Relaxed structures: YScO3/BaTiO3 on SrTiO3(001)

Each layer is strained to the substrate's lattice, and an alloy is one ordered cell. In a superlattice, the layers' middles were held while the interfaces relaxed.

A superlattice of the two layers (Ba11O72Sc13Ti11Y13), relaxed in r2SCAN:
120
Lattice="5.524 0 0 0 5.524 0 0 0 48.2684" pbc="T T T"
O 3.9 1.054 0.073
O 4.502 3.887 0.067
O 0.092 0 1.979
Ba 0 2.716 2.074
O 2.695 2.756 2.103
Ba 2.756 5.481 2.076
O 4.151 1.372 4.048
Ti 2.756 2.72 4.039
O 4.144 4.144 4.047
O 1.393 1.354 4.099
O 1.363 4.125 4.097
Ti 0.011 5.483 4.08
Ba 5.523 2.749 6.103
O 2.77 2.755 6.126
Ba 2.765 5.511 6.104
O 5.516 5.516 6.091
Ti 0 0 8.124
O 1.381 1.381 8.124
O 4.143 1.381 8.124
Ti 2.762 2.762 8.124
O 1.381 4.143 8.124
O 4.143 4.143 8.124
O 0 0 10.155
Ba 2.762 0 10.155
Ba 0 2.762 10.155
O 2.762 2.762 10.155
Ti 0 0 12.186
O 1.381 1.381 12.186
O 4.143 1.381 12.186
Ti 2.762 2.762 12.186
O 1.381 4.143 12.186
O 4.143 4.143 12.186
O 0 0 14.217
Ba 2.762 0 14.217
Ba 0 2.762 14.217
O 2.762 2.762 14.217
Ti 5.523 0.005 16.238
O 1.36 1.379 16.24
Ti 2.751 2.773 16.242
O 1.365 4.141 16.222
O 4.13 1.38 16.264
O 4.128 4.138 16.252
Ba 2.74 0.009 18.24
O 2.686 2.777 18.264
Ba 5.502 2.772 18.259
O 0.018 5.486 18.271
O 4.118 1.367 20.148
Ti 5.481 0.068 20.32
Ti 2.765 2.81 20.326
O 4.061 4.161 20.299
O 1.38 1.309 20.395
O 1.414 4.191 20.497
Y 2.823 0.156 22.108
O 5.097 0.058 22.229
O 2.896 2.443 22.197
Ba 0.003 2.855 22.344
O 1.906 4.607 23.75
O 1.052 1.777 24.248
Sc 2.745 2.768 24.412
Sc 0.154 5.512 24.402
O 3.945 1.142 24.787
O 4.474 3.902 24.857
Y 5.497 2.447 26.295
Y 2.971 5.26 26.272
O 0.762 0.233 26.374
O 2.123 3.129 26.352
O 3.914 1.122 27.724
O 4.478 3.869 27.76
Sc 0.039 0.003 28.333
Sc 2.817 2.792 28.331
O 1.143 1.675 28.872
O 1.689 4.424 28.927
Y 2.668 0.315 30.33
O 3.501 2.464 30.324
Y 0.136 3.076 30.303
O 4.821 5.229 30.323
O 1.084 1.68 31.764
O 1.678 4.442 31.764
Sc 0 0 32.313
Sc 2.762 2.762 32.313
O 3.846 1.082 32.862
O 4.44 3.844 32.862
O 0.71 0.299 34.307
Y 5.421 2.454 34.307
O 2.052 3.061 34.307
Y 2.865 5.216 34.307
O 3.846 1.082 35.753
O 4.44 3.844 35.753
Sc 0 0 36.302
Sc 2.762 2.762 36.302
O 1.084 1.68 36.851
O 1.678 4.442 36.851
Y 2.659 0.308 38.296
O 3.472 2.463 38.296
Y 0.103 3.07 38.296
O 4.814 5.225 38.296
O 1.086 1.686 39.74
O 1.673 4.448 39.74
Sc 0.002 0.012 40.282
Sc 2.756 2.773 40.283
O 3.856 1.105 40.842
O 4.425 3.869 40.849
O 0.726 0.324 42.278
Y 5.4 2.47 42.281
O 2.033 3.083 42.274
Y 2.881 5.231 42.279
O 3.856 1.106 43.719
O 4.437 3.867 43.741
Sc 0.03 0.019 44.25
Sc 2.73 2.776 44.25
O 1.686 4.464 44.841
O 1.079 1.696 44.856
O 3.398 2.524 46.21
O 4.906 5.317 46.25
Y 2.665 0.325 46.3
Y 0.055 3.085 46.302
O 1.113 1.558 47.796
O 1.566 4.415 47.78
Ti 5.41 0.028 48.189
Sc 2.807 2.817 48.185
